Relaxed point defects in Ir2SbAsS2 (R3)

Each is one defect in a periodic cell, named by the atoms that it adds and removes. Nearby atoms may have rearranged, and its site needn't be the most stable one. Unless it was free, the lattice is the bulk crystal's, which may come from another functional.

One interstitial Sb atom (As16Ir32S32Sb17, charge +3), loosely relaxed in r2SCAN+rVV10:
97
Lattice="-8.3826 -4.8397 6.8461 0 9.6794 6.8461 -8.3826 4.8397 -6.8461" pbc="T T T"
Ir -10.496 6.05 -3.357
S -8.165 4.968 -2.958
Sb -10.204 3.378 -2.638
As -5.123 4.266 -2.126
As -9.444 7.935 -2.129
S -7.137 1.733 -1.412
As -11.554 1.772 -1.326
S -11.716 5.462 -1.306
S -6.232 7.472 -1.348
Sb -8.307 4.877 -0.461
Ir -4.064 0.118 -0.073
Ir -6.361 10.938 -0.052
Ir -12.48 0.056 0.042
Ir -14.63 3.547 0.013
Ir -6.202 3.515 -0.031
Ir -2.181 3.677 -0.018
Ir -8.263 7.379 -0.033
Ir -10.419 10.768 -0.049
Ir -10.601 3.719 0.081
S -4.147 2.437 0.542
S -8.34 9.692 0.536
S -12.643 2.533 0.793
Sb -9.398 12.707 1.187
Sb -14.669 -0.036 1.326
Sb -6.23 -0.007 1.269
Sb -9.316 1.867 1.311
Sb -0.97 1.87 1.29
Sb -13.663 5.523 1.315
Sb -5.251 5.488 1.277
Sb -10.448 7.248 1.252
Sb -5.145 9.126 1.274
S -3.136 -0.567 2
S -11.454 -0.6 2.136
S -15.707 3.035 2.146
S -7.299 3.03 2.123
S -2.082 4.888 2.124
S -7.263 6.675 2.115
S -11.522 10.274 2.131
S -6.148 12.127 2.059
S -10.44 4.92 2.155
As -4.17 2.453 2.946
As -8.325 9.691 2.916
As -12.506 2.471 3.103
Ir -8.111 12.075 3.348
Ir -8.338 4.863 3.378
Ir -10.453 8.524 3.446
Ir -8.297 -2.41 3.474
Ir -10.469 1.201 3.489
Ir -14.595 1.326 3.506
Ir -6.273 1.296 3.468
Ir -4.108 4.843 3.465
Ir -12.476 4.87 3.497
Ir -6.286 8.45 3.455
S -8.351 0.024 3.88
S -12.545 7.289 3.865
S -4.16 7.274 3.863
As -10.446 -2.436 4.717
As -5.238 -0.535 4.733
As -9.416 3.084 4.72
As -14.654 4.826 4.705
As -6.258 4.829 4.707
As -9.331 6.674 4.701
As -0.993 6.682 4.698
As -13.82 10.262 4.702
As -5.227 10.331 4.68
S -7.216 -3.065 5.505
S -11.623 0.541 5.5
S -6.26 2.63 5.482
S -11.335 4.167 5.495
S -2.995 4.164 5.478
S -15.857 7.785 5.47
S -7.429 7.806 5.469
S -10.322 9.58 5.493
S -2.05 9.876 5.464
Sb -8.366 0.04 6.326
Sb -12.528 7.232 6.307
Sb -4.159 7.276 6.299
Ir -12.534 2.44 6.673
Ir -4.194 2.467 6.685
Ir -8.324 9.699 6.669
Ir -8.264 2.542 6.822
Ir -10.387 5.947 6.813
Ir -6.382 6.111 6.816
S -8.347 4.862 7.398
Sb -10.443 2.386 8.13
Sb -5.18 4.305 8.132
Sb -9.429 7.902 8.13
S -6.303 7.317 8.945
S -7.304 1.836 8.97
S -11.492 5.437 8.961
As -8.38 4.861 9.784
Ir -8.363 0.021 10.226
Ir -4.283 7.249 10.24
Ir -12.502 7.279 10.212
Ir -6.345 3.591 10.295
Ir -10.464 3.705 10.313
Ir -8.352 4.869 13.514

One interstitial Sb atom (As16Ir32S32Sb17, charge +5), relaxed in r2SCAN+rVV10:
97
Lattice="-8.3826 -4.8397 6.8461 0 9.6794 6.8461 -8.3826 4.8397 -6.8461" pbc="T T T"
Ir -8.327 2.394 -3.383
Ir -10.529 5.994 -3.382
Ir -6.312 6.074 -3.394
S -8.393 4.827 -2.989
As -10.484 2.387 -2.158
As -5.218 4.219 -2.169
As -9.464 7.869 -2.141
S -7.192 1.701 -1.389
S -11.668 5.367 -1.371
S -6.297 7.392 -1.38
Sb -8.393 4.828 -0.557
Ir -6.252 3.482 -0.063
Ir -10.621 3.658 -0.053
Ir -12.491 0.062 -0.048
Ir -4.105 0.078 -0.02
Ir -14.632 3.485 -0.027
Ir -2.244 3.632 -0.029
Ir -8.287 7.33 -0.034
Ir -10.428 10.739 -0.023
Ir -6.421 10.881 -0.037
S -12.593 2.391 0.523
S -4.202 2.394 0.539
S -8.378 9.654 0.552
Sb -9.461 1.797 1.165
Sb -14.679 -0.09 1.267
Sb -6.278 -0.08 1.279
Sb -1.009 1.816 1.277
Sb -5.288 5.429 1.27
Sb -13.664 5.451 1.251
Sb -10.451 7.202 1.282
Sb -5.208 9.077 1.282
Sb -9.485 12.71 1.282
S -7.34 3.004 1.977
S -11.576 -0.693 2.063
S -3.116 -0.62 2.121
S -15.74 2.965 2.118
S -2.111 4.826 2.121
S -10.495 4.864 2.132
S -7.296 6.65 2.107
S -11.518 10.27 2.127
S -6.313 12.093 2.111
As -12.613 2.373 2.896
As -4.178 2.415 2.935
As -8.369 9.688 2.936
Ir -10.629 1.007 3.338
Ir -12.537 4.809 3.445
Ir -10.492 8.557 3.449
Ir -6.354 1.271 3.491
Ir -4.129 4.812 3.461
Ir -8.363 4.908 3.452
Ir -14.702 8.394 3.482
Ir -6.326 8.41 3.476
Ir -2.107 8.488 3.491
S -8.36 -0.254 3.905
S -12.573 7.232 3.859
S -4.182 7.241 3.879
Sb -8.673 2.293 4.203
As -10.51 -2.512 4.718
As -5.178 -0.608 4.728
As -14.71 4.77 4.697
As -6.215 4.859 4.736
As -1.004 6.628 4.72
As -9.356 6.874 4.73
As -13.649 10.293 4.704
As -5.275 10.292 4.711
S -11.706 0.478 5.439
S -11.667 4.105 5.449
S -7.184 -3.166 5.495
S -6.178 2.64 5.528
S -2.978 4.128 5.48
As -9.464 4.276 5.521
S -15.873 7.748 5.49
S -7.418 7.809 5.503
S -2.101 9.815 5.496
S -10.476 9.861 5.463
Sb -12.617 7.246 6.306
Sb -4.147 7.253 6.325
Sb -8.397 -0.072 6.402
Ir -12.588 2.381 6.661
Ir -4.159 2.412 6.677
Ir -8.374 9.657 6.661
Ir -8.284 2.547 6.866
Ir -10.448 5.947 6.873
Ir -6.365 6.094 6.856
S -8.244 4.901 7.615
Sb -10.506 2.318 8.161
Sb -5.141 4.26 8.158
Sb -9.461 7.907 8.168
S -7.306 1.767 8.981
S -11.552 5.398 8.98
S -6.276 7.266 8.993
As -8.382 4.772 9.948
Ir -8.393 -0.031 10.215
Ir -12.591 7.221 10.209
Ir -4.189 7.254 10.228
Ir -8.312 7.155 10.34
Ir -8.39 4.812 13.515

One interstitial Sb atom (As16Ir32S32Sb17, charge -1), relaxed in r2SCAN+rVV10:
97
Lattice="-8.3826 -4.8397 6.8461 0 9.6794 6.8461 -8.3826 4.8397 -6.8461" pbc="T T T"
Ir -4.239 2.459 -3.434
Ir -8.374 2.352 -3.3
Ir -6.309 6.157 -3.328
S -8.424 4.632 -2.969
As -8.97 6.985 -2.21
As -10.547 2.349 -2.102
As -5.245 4.278 -2.107
S -9.252 9.012 -1.853
S -7.22 1.686 -1.324
S -11.763 5.317 -1.339
S -6.286 7.471 -1.302
Sb -8.432 4.705 -0.454
Ir -12.539 0.106 0.015
Ir -4.149 0.121 -0.022
Ir -14.707 3.512 0
Ir -6.28 3.481 -0.015
Ir -10.679 3.621 0.005
Ir -2.263 3.718 0
Ir -6.472 10.958 0.027
Ir -8.278 7.142 0.149
Ir -10.477 10.925 0.108
S -12.653 2.424 0.595
S -4.218 2.437 0.578
S -8.437 9.667 0.708
Sb -5.367 5.509 1.221
Sb -14.709 -0.004 1.343
Sb -6.313 -0.044 1.309
Sb -9.429 1.839 1.319
Sb -13.731 5.434 1.342
Sb -10.502 7.145 1.325
Sb -5.257 9.135 1.319
Sb -1.081 1.898 1.352
Sb -9.484 12.819 1.374
S -3.217 -0.647 2.109
S -15.789 3.085 2.147
S -2.173 4.964 2.104
S -11.545 -0.585 2.156
S -7.391 3.003 2.154
S -10.548 4.828 2.186
S -7.317 6.645 2.239
S -11.573 10.285 2.156
S -6.358 12.149 2.175
As -12.621 2.43 3
As -4.236 2.443 2.966
As -8.418 9.648 3.014
Ir -8.421 4.835 3.431
Ir -4.228 4.884 3.371
Ir -8.374 -2.402 3.495
Ir -2.302 1.044 3.465
Ir -10.567 1.192 3.505
Ir -6.343 1.28 3.494
Ir -12.575 4.827 3.524
Ir -6.343 8.43 3.525
Ir -10.538 8.506 3.496
Ir -2.152 8.627 3.487
S -8.428 0.022 3.912
S -12.629 7.279 3.914
S -4.227 7.292 3.889
As -10.532 -2.41 4.744
As -5.266 -0.6 4.74
As -9.513 3.068 4.737
As -6.331 4.814 4.71
As -14.71 4.908 4.741
As -9.428 6.676 4.739
As -5.306 10.332 4.733
As -1.045 6.911 4.765
As -13.705 10.337 4.759
S -7.248 -3.084 5.507
S -11.727 0.572 5.513
S -6.299 2.588 5.503
S -11.413 4.177 5.505
Sb -3.189 4.268 5.542
S -7.519 7.794 5.516
S -15.886 7.886 5.535
S -10.519 9.83 5.517
S -2.126 9.917 5.521
Sb -4.23 7.309 6.346
Sb -8.425 0.045 6.358
Sb -12.633 7.282 6.359
Ir -8.417 -4.755 6.742
Ir -4.234 2.326 6.745
Ir -12.611 2.492 6.687
Ir -8.42 9.674 6.721
Ir -8.32 2.571 6.82
Ir -10.49 5.956 6.84
Ir -6.436 6.091 6.831
S -8.417 4.883 7.415
Sb -10.512 2.449 8.136
Sb -5.212 4.268 8.152
Sb -9.538 7.906 8.164
S -7.28 1.95 8.891
S -11.608 5.475 8.981
S -6.341 7.291 8.992
As -8.416 4.896 9.816
Ir -8.39 0.342 10.132
Ir -6.357 3.65 10.339
Ir -4.251 7.247 10.257

One interstitial Sb atom (As16Ir32S32Sb17, charge -3), loosely relaxed in r2SCAN+rVV10:
97
Lattice="-8.3826 -4.8397 6.8461 0 9.6794 6.8461 -8.3826 4.8397 -6.8461" pbc="T T T"
Ir -10.527 6.005 -3.372
Ir -6.302 6.112 -3.397
S -8.394 4.835 -3.05
As -5.141 4.263 -2.257
As -10.47 2.355 -2.13
As -9.483 7.872 -2.119
S -7.193 1.706 -1.372
S -6.291 7.408 -1.354
S -11.642 5.359 -1.329
Sb -8.385 4.83 -0.582
Ir -6.136 3.506 -0.285
Ir -10.619 3.673 -0.069
Ir -12.479 0.07 -0.005
Ir -4.098 0.073 -0.001
Ir -14.634 3.457 0.018
Ir -2.23 3.643 -0.014
Ir -8.293 7.357 -0.018
Ir -10.465 10.742 -0.02
Ir -6.437 10.92 -0.017
S -4.214 2.407 0.543
S -12.599 2.424 0.573
S -8.398 9.671 0.577
Sb -9.691 1.673 1.145
Sb -14.665 -0.062 1.284
Sb -6.256 -0.069 1.33
Sb -1.028 1.832 1.286
Sb -13.666 5.429 1.301
Sb -5.231 5.438 1.272
Sb -10.445 7.157 1.333
Sb -5.224 9.114 1.313
Sb -9.495 12.7 1.287
S -7.313 4.142 1.584
S -11.492 -0.647 2.145
S -3.109 -0.636 2.149
S -15.778 2.996 2.147
S -11.548 10.226 2.114
S -6.298 12.108 2.138
S -10.527 4.822 2.21
S -2.133 4.827 2.154
S -7.286 6.812 2.179
As -12.609 2.436 2.977
Sb -7.973 2.441 2.964
As -4.22 2.382 2.973
As -8.397 9.683 2.984
Ir -0.023 4.831 3.399
Ir -12.536 12.031 3.41
Ir -10.658 1.168 3.541
Ir -12.575 4.838 3.512
Ir -4.182 4.792 3.512
Ir -14.713 8.404 3.49
Ir -10.504 8.526 3.501
Ir -6.335 8.479 3.506
Ir -2.122 8.479 3.501
Ir -8.348 12.066 3.465
Ir -6.133 1.042 3.619
Ir -8.523 4.963 3.605
S -8.344 -0.194 3.935
S -4.216 7.24 3.904
S -12.584 7.252 3.91
As -10.49 -2.475 4.729
As -14.716 4.791 4.737
As -1.024 6.642 4.733
As -13.64 10.268 4.738
As -5.258 10.317 4.735
As -5.106 -0.743 4.801
As -6.337 4.793 4.765
As -9.449 6.745 4.824
As -9.576 3.059 4.872
S -7.183 -3.16 5.51
S -11.687 0.534 5.516
S -3.023 4.115 5.501
S -15.886 7.772 5.497
S -7.471 7.79 5.525
S -10.463 9.799 5.495
S -2.089 9.82 5.502
S -6.235 2.51 5.578
S -11.504 4.213 5.563
Sb -4.209 7.244 6.348
Sb -8.387 -0.03 6.378
Sb -12.596 7.251 6.366
Ir -12.605 2.446 6.712
Ir -4.166 2.389 6.733
Ir -8.349 9.628 6.706
Ir -8.311 2.484 6.893
Ir -10.477 5.939 6.895
Ir -6.415 6.057 6.852
S -8.398 4.824 7.443
Sb -5.198 4.241 8.147
Sb -10.502 2.335 8.164
Sb -9.455 7.857 8.18
S -7.303 1.785 8.996
S -11.556 5.374 9.003
S -6.29 7.237 9.008
As -8.397 4.788 9.823
Ir -12.536 7.246 10.208
Ir -8.326 7.165 10.37
Ir -8.392 4.815 13.547

One interstitial Sb atom (As16Ir32S32Sb17, charge +4, atomic moments summing to 0.8 μB), loosely relaxed in r2SCAN+rVV10:
97
Lattice="-8.3826 -4.8397 6.8461 0 9.6794 6.8461 -8.3826 4.8397 -6.8461" pbc="T T T"
Ir -10.487 6.021 -3.359
S -8.161 4.985 -2.945
Sb -10.21 3.426 -2.641
As -5.124 4.267 -2.124
As -9.443 7.936 -2.122
S -7.132 1.731 -1.408
As -11.535 1.778 -1.326
S -11.735 5.453 -1.31
S -6.229 7.473 -1.346
Sb -8.304 4.873 -0.446
Ir -4.062 0.118 -0.069
Ir -10.417 10.764 -0.051
Ir -12.48 0.075 0.034
Ir -6.2 3.51 -0.028
Ir -14.643 3.551 0.011
Ir -2.184 3.676 -0.019
Ir -8.263 7.376 -0.029
Ir -6.366 10.941 -0.046
Ir -10.616 3.692 0.059
S -4.146 2.436 0.542
S -8.338 9.688 0.532
S -12.662 2.529 0.781
Sb -9.394 12.703 1.177
Sb -14.671 -0.032 1.326
Sb -6.229 -0.011 1.27
Sb -9.314 1.862 1.317
Sb -0.964 1.874 1.284
Sb -13.67 5.525 1.315
Sb -5.247 5.487 1.279
Sb -10.45 7.242 1.253
Sb -5.142 9.125 1.273
S -3.123 -0.576 1.989
S -11.457 -0.598 2.136
S -15.708 3.039 2.148
S -7.298 3.029 2.124
S -10.438 4.911 2.146
S -2.082 4.887 2.123
S -7.261 6.675 2.118
S -11.519 10.27 2.133
S -6.163 12.12 2.063
As -4.176 2.45 2.941
As -8.316 9.687 2.91
As -12.503 2.468 3.103
Ir -8.116 12.081 3.346
Ir -8.337 4.86 3.374
Ir -10.452 8.527 3.447
Ir -8.293 -2.409 3.476
Ir -10.472 1.201 3.493
Ir -14.596 1.332 3.504
Ir -6.275 1.293 3.468
Ir -4.103 4.84 3.465
Ir -12.476 4.866 3.49
Ir -6.283 8.449 3.456
S -8.354 0.025 3.881
S -12.54 7.288 3.864
S -4.161 7.271 3.862
As -10.446 -2.435 4.714
As -5.254 -0.537 4.736
As -9.416 3.086 4.722
As -14.652 4.828 4.705
As -6.259 4.829 4.705
As -9.329 6.671 4.702
As -0.993 6.682 4.696
As -13.826 10.258 4.719
As -5.225 10.328 4.681
S -7.224 -3.062 5.506
S -11.623 0.54 5.501
S -6.261 2.632 5.482
S -11.335 4.168 5.494
S -2.994 4.161 5.477
S -15.856 7.786 5.468
S -7.428 7.805 5.471
S -10.306 9.602 5.478
S -2.051 9.876 5.461
Sb -8.375 0.048 6.326
Sb -12.528 7.237 6.308
Sb -4.158 7.273 6.296
Ir -12.533 2.438 6.672
Ir -4.192 2.466 6.683
Ir -8.325 9.699 6.67
Ir -8.263 2.547 6.824
Ir -10.388 5.951 6.812
Ir -6.381 6.11 6.816
S -8.348 4.865 7.399
Sb -10.442 2.386 8.129
Sb -5.18 4.306 8.132
Sb -9.43 7.901 8.132
S -6.292 7.314 8.95
S -7.306 1.84 8.973
S -11.492 5.438 8.961
As -8.381 4.861 9.784
Ir -8.364 0.021 10.225
Ir -12.511 7.278 10.213
Ir -6.341 3.591 10.296
Ir -10.466 3.704 10.313
Ir -4.265 7.247 10.271
Ir -8.351 4.868 13.512

One interstitial Sb atom (As16Ir32S32Sb17, charge +2, atomic moments summing to 0.8 μB), loosely relaxed in r2SCAN+rVV10:
97
Lattice="-8.3826 -4.8397 6.8461 0 9.6794 6.8461 -8.3826 4.8397 -6.8461" pbc="T T T"
S -8.154 4.966 -2.986
Sb -10.197 3.347 -2.62
As -5.123 4.268 -2.13
As -9.449 7.923 -2.136
S -7.136 1.736 -1.413
As -11.588 1.792 -1.317
S -11.718 5.462 -1.312
S -6.234 7.471 -1.347
Sb -8.312 4.88 -0.487
Ir -4.066 0.117 -0.071
Ir -6.365 10.933 -0.052
Ir -12.494 0.008 0.039
Ir -14.625 3.546 0.02
Ir -6.202 3.521 -0.038
Ir -2.182 3.677 -0.02
Ir -8.265 7.38 -0.039
Ir -10.42 10.769 -0.046
Ir -10.597 3.723 0.076
S -4.151 2.437 0.538
S -8.344 9.69 0.537
S -12.631 2.545 0.841
Sb -9.399 12.712 1.198
Sb -14.659 -0.032 1.322
Sb -6.233 -0.008 1.269
Sb -9.324 1.869 1.304
Sb -0.973 1.869 1.291
Sb -13.659 5.52 1.321
Sb -5.251 5.489 1.277
Sb -10.449 7.246 1.252
Sb -5.146 9.127 1.274
S -3.133 -0.56 2.004
S -11.455 -0.594 2.136
S -15.707 3.031 2.149
S -7.305 3.033 2.117
S -2.079 4.886 2.124
S -7.265 6.674 2.114
S -11.519 10.278 2.13
S -6.147 12.131 2.057
S -10.441 4.925 2.16
As -4.176 2.459 2.944
As -8.324 9.691 2.918
As -12.503 2.486 3.12
Ir -8.103 12.063 3.349
Ir -8.337 4.867 3.38
Ir -10.442 8.529 3.44
Ir -8.3 -2.411 3.471
Ir -10.46 1.202 3.491
Ir -2.141 1.228 3.474
Ir -14.59 1.321 3.512
Ir -6.277 1.299 3.467
Ir -4.107 4.846 3.464
Ir -12.477 4.883 3.51
Ir -6.286 8.449 3.453
S -8.349 0.019 3.88
S -12.544 7.296 3.863
S -4.16 7.275 3.866
As -10.445 -2.436 4.717
As -5.232 -0.537 4.731
As -9.413 3.085 4.717
As -14.652 4.826 4.707
As -6.258 4.829 4.705
As -9.332 6.679 4.703
As -0.993 6.682 4.7
As -13.807 10.243 4.696
As -5.227 10.332 4.681
S -7.2 -3.07 5.504
S -11.621 0.544 5.5
S -6.26 2.629 5.482
S -11.333 4.168 5.497
S -2.995 4.163 5.48
S -15.856 7.785 5.471
S -7.429 7.809 5.467
S -10.338 9.587 5.495
S -2.05 9.875 5.466
Sb -8.361 0.033 6.325
Sb -12.53 7.221 6.304
Sb -4.159 7.277 6.304
Ir -12.534 2.443 6.675
Ir -4.197 2.464 6.688
Ir -8.323 9.704 6.666
Ir -8.265 2.539 6.819
Ir -10.386 5.942 6.815
Ir -6.383 6.11 6.814
S -8.345 4.861 7.401
Sb -10.442 2.384 8.129
Sb -5.181 4.305 8.134
Sb -9.434 7.908 8.126
S -6.304 7.317 8.941
S -7.308 1.825 8.965
S -11.491 5.44 8.961
As -8.377 4.859 9.786
Ir -8.363 0.016 10.23
Ir -12.502 7.28 10.212
Ir -4.269 7.253 10.222
Ir -6.349 3.588 10.295
Ir -10.464 3.706 10.312
Ir -8.351 4.869 13.515

One interstitial Sb atom (As16Ir32S32Sb17, charge -2, atomic moments summing to 0.8 μB), relaxed in r2SCAN+rVV10:
97
Lattice="-8.3826 -4.8397 6.8461 0 9.6794 6.8461 -8.3826 4.8397 -6.8461" pbc="T T T"
Ir -10.528 6.001 -3.373
Ir -6.304 6.112 -3.398
S -8.392 4.835 -3.054
As -5.143 4.268 -2.248
As -10.469 2.353 -2.131
As -9.486 7.871 -2.122
S -7.195 1.706 -1.366
S -6.292 7.416 -1.355
S -11.639 5.357 -1.327
Sb -8.386 4.834 -0.592
Ir -6.139 3.51 -0.275
Ir -10.614 3.665 -0.061
Ir -12.483 0.072 -0.007
Ir -4.099 0.074 0.001
Ir -14.632 3.458 0.021
Ir -2.235 3.643 -0.007
Ir -8.294 7.361 -0.023
Ir -10.462 10.74 -0.017
Ir -6.434 10.915 -0.011
S -4.216 2.405 0.546
S -12.598 2.418 0.582
S -8.397 9.67 0.577
Sb -9.682 1.671 1.144
Sb -14.667 -0.068 1.285
Sb -6.258 -0.075 1.331
Sb -1.029 1.83 1.288
Sb -13.675 5.438 1.302
Sb -5.229 5.447 1.27
Sb -10.449 7.167 1.321
Sb -5.218 9.115 1.316
Sb -9.496 12.701 1.289
S -7.325 4.159 1.584
S -11.499 -0.655 2.14
S -15.776 2.994 2.148
S -11.544 10.224 2.119
S -6.298 12.11 2.139
S -3.111 -0.64 2.15
S -10.53 4.843 2.201
S -2.137 4.832 2.153
S -7.281 6.821 2.171
As -12.61 2.431 2.977
Sb -7.962 2.437 2.951
As -4.218 2.377 2.977
As -8.391 9.682 2.981
Ir -0.028 4.826 3.404
Ir -12.539 12.027 3.416
Ir -10.654 1.154 3.527
Ir -12.569 4.834 3.504
Ir -4.179 4.79 3.505
Ir -14.713 8.396 3.494
Ir -10.496 8.52 3.496
Ir -6.332 8.477 3.508
Ir -2.121 8.484 3.501
Ir -8.34 12.063 3.466
Ir -6.135 1.036 3.624
Ir -8.524 4.959 3.594
S -8.35 -0.193 3.946
S -12.58 7.248 3.911
S -4.214 7.24 3.905
As -10.492 -2.481 4.735
As -14.715 4.79 4.735
As -1.026 6.646 4.735
As -13.647 10.267 4.737
As -5.26 10.315 4.74
As -5.096 -0.741 4.807
As -6.332 4.801 4.768
As -9.438 6.745 4.826
As -9.58 3.058 4.864
S -7.184 -3.16 5.512
S -11.686 0.536 5.515
S -3.024 4.116 5.501
S -15.888 7.768 5.5
S -7.465 7.788 5.526
S -10.463 9.804 5.488
S -2.093 9.821 5.505
S -6.241 2.52 5.57
S -11.502 4.211 5.558
Sb -4.206 7.246 6.348
Sb -8.39 -0.033 6.38
Sb -12.595 7.25 6.362
Ir -4.173 2.392 6.725
Ir -12.602 2.45 6.707
Ir -8.356 9.624 6.703
Ir -8.314 2.484 6.885
Ir -10.475 5.935 6.89
Ir -6.41 6.056 6.859
S -8.396 4.82 7.448
Sb -10.503 2.34 8.163
Sb -5.196 4.239 8.154
Sb -9.46 7.855 8.179
S -7.311 1.784 8.996
S -11.552 5.38 9.004
S -6.29 7.237 9.01
As -8.393 4.786 9.826
Ir -12.545 7.245 10.216
Ir -8.328 7.167 10.369
Ir -8.391 4.816 13.545

One interstitial As atom (As17Ir32S32Sb16, charge +1), loosely relaxed in r2SCAN+rVV10:
97
Lattice="-8.3826 -4.8397 6.8461 0 9.6794 6.8461 -8.3826 4.8397 -6.8461" pbc="T T T"
Ir -4.23 2.441 -3.387
Ir -8.328 2.412 -3.335
Ir -10.507 6.005 -3.334
Ir -6.286 6.113 -3.334
S -8.372 4.844 -2.923
As -10.485 2.391 -2.1
As -5.207 4.272 -2.077
As -9.445 7.878 -2.087
S -7.202 1.73 -1.32
S -11.676 5.375 -1.327
S -6.253 7.434 -1.325
Sb -8.38 4.844 -0.483
Ir -12.471 0.111 0.012
Ir -4.098 0.113 0.024
Ir -14.621 3.518 0.016
Ir -6.255 3.508 0.016
Ir -2.22 3.645 0.022
Ir -10.603 3.67 0.005
Ir -8.269 7.357 0.01
Ir -10.404 10.759 0.02
Ir -6.392 10.921 0.019
S -12.568 2.432 0.596
S -4.196 2.42 0.603
S -8.356 9.677 0.603
Sb -6.283 -0.069 1.32
Sb -14.648 -0.05 1.327
Sb -9.391 1.847 1.305
Sb -0.988 1.841 1.33
Sb -13.669 5.486 1.317
Sb -5.283 5.456 1.314
Sb -10.462 7.218 1.297
Sb -5.178 9.111 1.323
Sb -9.469 12.73 1.327
S -7.35 2.987 2.145
S -10.486 4.875 2.139
S -7.286 6.663 2.142
S -11.496 -0.616 2.159
S -3.105 -0.603 2.164
S -15.718 2.999 2.167
S -2.073 4.726 2.205
S -11.538 10.273 2.154
S -6.302 12.135 2.177
As -12.571 2.426 2.979
As -4.18 2.4 2.982
As -8.368 9.698 2.978
Ir -4.187 -2.411 3.416
Ir -16.738 4.82 3.436
Ir -8.367 4.847 3.355
Ir -8.346 -2.395 3.549
Ir -10.527 1.164 3.489
Ir -6.294 1.259 3.503
Ir -12.507 4.831 3.493
Ir -4.1 4.798 3.49
Ir -14.652 8.44 3.544
Ir -6.326 8.443 3.503
Ir -10.479 8.555 3.474
Ir -2.147 8.438 3.652
S -8.386 0.01 3.914
S -4.196 7.237 3.934
S -12.553 7.273 3.9
As -6.208 4.814 4.64
As -9.385 6.736 4.637
As -5.188 -0.586 4.747
As -9.476 3.018 4.678
As -10.506 -2.444 4.773
As -14.652 4.802 4.753
As -0.97 6.63 4.786
As -13.628 10.337 4.765
As -5.29 10.324 4.772
S -11.678 0.527 5.516
S -6.251 2.589 5.481
S -11.383 4.135 5.473
S -2.977 4.137 5.518
S -7.462 7.83 5.487
S -10.46 9.862 5.506
S -7.175 -3.092 5.551
S -15.836 7.772 5.554
S -2.102 9.862 5.572
Sb -12.588 7.295 6.35
Sb -8.383 -0.031 6.364
Sb -4.111 7.292 6.379
S -8.153 4.911 6.505
Ir -12.566 2.419 6.719
Ir -4.192 2.436 6.713
Ir -10.445 5.981 6.713
Ir -8.381 9.683 6.712
Ir -8.283 2.481 6.819
Ir -6.31 6.134 6.78
Sb -10.534 2.188 8.217
Sb -5.194 4.299 8.161
As -9.346 4.431 8.223
Sb -9.478 7.881 8.153
S -7.293 1.823 9.02
S -6.311 7.272 9.003
S -11.657 5.479 9.172
As -8.323 4.865 10.218
Ir -8.368 4.844 13.577

One interstitial As atom (As17Ir32S32Sb16, charge +3), loosely relaxed in r2SCAN+rVV10:
97
Lattice="-8.3826 -4.8397 6.8461 0 9.6794 6.8461 -8.3826 4.8397 -6.8461" pbc="T T T"
Ir -8.338 2.392 -3.351
Ir -10.521 6.005 -3.363
Ir -6.314 6.091 -3.354
S -8.395 4.825 -2.954
As -10.489 2.372 -2.109
As -5.223 4.229 -2.122
As -9.464 7.88 -2.13
S -11.662 5.349 -1.351
S -6.282 7.42 -1.354
S -7.219 1.708 -1.34
Sb -8.393 4.823 -0.517
Ir -12.498 0.088 0.001
Ir -4.107 0.082 -0.009
Ir -14.628 3.497 -0.005
Ir -6.265 3.481 -0.02
Ir -2.221 3.648 -0.018
Ir -10.616 3.657 0
Ir -8.294 7.344 -0.035
Ir -10.441 10.747 -0.002
Ir -6.419 10.903 0.006
S -12.583 2.408 0.58
S -4.195 2.401 0.568
S -8.384 9.664 0.573
Sb -5.277 5.433 1.237
Sb -14.678 -0.069 1.31
Sb -6.289 -0.058 1.274
Sb -9.407 1.849 1.31
Sb -0.999 1.835 1.299
Sb -13.662 5.442 1.321
Sb -10.456 7.212 1.303
Sb -5.205 9.098 1.314
Sb -9.482 12.716 1.305
S -11.533 -0.617 2.148
S -3.113 -0.619 2.144
S -15.73 2.986 2.144
S -2.038 4.837 2.108
S -10.51 4.86 2.144
S -7.359 6.656 2.059
S -11.53 10.254 2.149
S -7.363 2.974 2.157
S -6.314 12.113 2.151
As -4.185 2.408 2.949
As -12.605 2.404 2.968
As -8.395 9.679 2.976
Ir -16.748 4.827 3.397
Ir -8.469 4.797 3.441
Ir -4.036 4.819 3.422
Ir -4.209 12.085 3.406
Ir -8.327 -2.438 3.509
Ir -10.566 1.134 3.479
Ir -6.304 1.22 3.476
Ir -12.525 4.811 3.508
Ir -14.707 8.422 3.513
Ir -6.343 8.434 3.507
Ir -10.499 8.521 3.495
Ir -2.068 8.54 3.517
S -8.39 -0.015 3.891
S -12.58 7.249 3.909
S -4.051 7.335 3.902
As -6.025 5.753 4.219
As -10.5 -2.467 4.732
As -5.181 -0.631 4.728
As -9.641 2.977 4.733
As -14.682 4.789 4.742
As -0.98 6.654 4.746
As -13.652 10.306 4.744
As -5.29 10.314 4.74
As -9.446 6.693 4.761
S -7.187 -3.126 5.517
S -11.708 0.496 5.499
S -6.162 2.263 5.524
S -2.995 4.124 5.478
S -11.442 4.155 5.528
As -7.266 4.189 5.481
S -15.861 7.768 5.524
S -10.487 9.851 5.51
S -2.081 9.851 5.515
S -7.543 7.834 5.552
Sb -8.387 -0.045 6.339
Sb -12.602 7.263 6.353
Sb -4.168 7.258 6.384
Ir -12.582 2.415 6.698
Ir -4.174 2.395 6.704
Ir -8.417 9.683 6.712
Ir -8.312 2.492 6.869
Ir -10.481 5.93 6.873
Ir -6.45 6.074 6.916
S -8.495 4.898 7.614
Sb -10.506 2.346 8.183
Sb -5.162 4.247 8.186
Sb -9.513 7.902 8.178
S -7.306 1.793 9
S -11.557 5.418 9.013
S -6.286 7.285 9.002
As -8.36 4.845 9.948
Ir -4.187 7.241 10.25
Ir -8.385 4.828 13.544
